Relaxed structures from a DFT study of cleavage through a sheet of In on Al sites in the (111) plane of Al (Fm-3m); 3.63 In per nm² or 1 per 4 primitive cells of the plane, neutral cell, cut between atomic planes 2.30 Å apart

They can include metastable forms, forms that only their symmetry keeps from distorting, and reference structures, such as a clean host or a free molecule. Many lattices were held, and may come from another functional. Learned potentials proposed many of the starting structures, and made any amorphous part.

A slab (27 Al and 1 In atoms), relaxed in r2SCAN with the first 4 atoms held:
28
Lattice="5.6401 0 0 2.82 4.8844 0 0 0 26.3" pbc="T T F"
Al 1.408 0.814 13.158
Al 4.228 0.814 13.158
Al 2.818 3.257 13.158
Al 5.638 3.257 13.158
Al 1.408 0.814 6.206
Al 4.228 0.812 6.196
Al 2.816 3.257 6.196
Al 5.639 3.257 6.196
Al 2.818 1.629 8.531
Al 5.637 1.629 8.531
Al 4.228 4.07 8.531
Al 7.048 4.071 8.523
Al 2.818 0 10.839
Al 5.637 0 10.839
Al 4.228 2.442 10.844
Al 7.048 2.443 10.839
Al 2.82 1.63 15.477
Al 5.635 1.63 15.477
Al 4.228 4.068 15.477
Al 7.048 4.071 15.502
Al 0.013 0.009 17.794
Al 2.802 0.009 17.794
Al 1.408 2.424 17.794
Al 4.228 2.442 17.778
Al 4.228 0.81 20.08
Al 2.814 3.259 20.08
Al 5.641 3.259 20.08
In 1.408 0.814 20.906

A periodic cell of the crystal with a sheet of the guest (Al27In), relaxed in r2SCAN with its height free:
{"group": "R-3m", "cell": {"a": 5.64, "c": 48.918}, "sites": [["Al", "6c", 0, 0, 0.1431], ["Al", "6c", 0, 0, 0.2854], ["Al", "6c", 0, 0, 0.4299], ["Al", "9e", 0, 0.5, 0], ["Al", "18h", 0.0004, 0.5002, 0.8568], ["Al", "18h", 0.001, 0.5005, 0.4293], ["Al", "18h", 0.0054, 0.5027, 0.2839], ["In", "3a", 0, 0, 0]]}
